Relaxed structures: P63/mmc V2AlC(0001) on P-3m1 BaMg2Sb2(0001)

3 cells of V2AlC(0001) on 1 of BaMg2Sb2(0001), with [01-10] along [11-20]; the film is strained by −4.2% and −4.2% in the plane and +2.2% along its normal. The learned potential PET-MAD placed the film on the substrate, for up to three pairs of terminations. DFT then relaxed up to 6 Å on each side of the interface, with the rest of the substrate held and the rest of the film rigid, and the same atoms of each slab alone.

The interface (6 Al, 3 Ba, 6 C, 6 Mg, 6 Sb and 12 V atoms), relaxed in r2SCAN+rVV10:
39
Lattice="4.7759 0 0 -2.3879 4.136 0 0 0 50.4" pbc="T T F"
Mg 2.384 1.381 7.643
Sb -0.002 2.758 8.177
Ba 0.001 0.003 10.481
Sb 2.388 1.379 12.664
Mg 0 2.757 13.541
Mg 2.388 1.379 15.559
Sb 0 2.757 16.437
Ba 0 0 18.625
Sb 2.388 1.379 20.813
Mg 0 2.757 21.69
Mg 2.388 1.379 23.708
Sb 0 2.757 24.586
Ba -2.386 4.135 26.754
Sb 2.394 1.376 29.101
Mg 0.007 2.754 29.24
V 1.597 0.026 31.52
V 3.964 1.36 31.522
V 1.626 2.739 31.52
C 0.804 1.387 32.668
C -1.576 2.751 32.669
C 0.796 4.128 32.666
V 0.009 0.001 33.844
V 0.009 2.758 33.846
V 2.396 1.378 33.859
Al 1.601 0 36.037
Al -0.787 1.379 36.037
Al 1.601 2.757 36.037
V 0.01 0.001 38.214
V 2.398 1.379 38.214
V 0.01 2.758 38.214
C 3.193 0 39.389
C 0.805 1.379 39.389
C -1.583 2.758 39.389
V 1.603 0 40.547
V -0.785 1.379 40.547
V 1.603 2.757 40.547
Al 0.015 0.001 42.758
Al 2.403 1.379 42.758
Al 0.015 2.758 42.758

The strained slab of P63/mmc V2AlC(0001) alone (6 Al, 6 C and 12 V atoms), relaxed in r2SCAN+rVV10:
24
Lattice="4.7759 0 0 -2.3879 4.136 0 0 0 25.6" pbc="T T F"
V -0.787 1.367 7.193
V 1.6 2.746 7.193
V -0.788 4.125 7.193
C 0.808 1.374 8.307
C -1.58 2.753 8.307
C 0.808 4.131 8.307
V 2.403 1.378 9.494
V 0.015 2.757 9.494
V -2.373 4.135 9.494
Al -0.784 1.373 11.687
Al 1.604 2.752 11.687
Al -0.784 4.13 11.687
V 2.4 1.374 13.864
V 0.012 2.753 13.864
V -2.376 4.131 13.864
C 0.808 1.374 15.039
C -1.58 2.752 15.039
C 0.808 4.131 15.039
V -0.782 1.373 16.198
V 1.606 2.752 16.198
V -0.782 4.131 16.198
Al 2.405 1.374 18.408
Al 0.017 2.753 18.408
Al -2.37 4.131 18.408
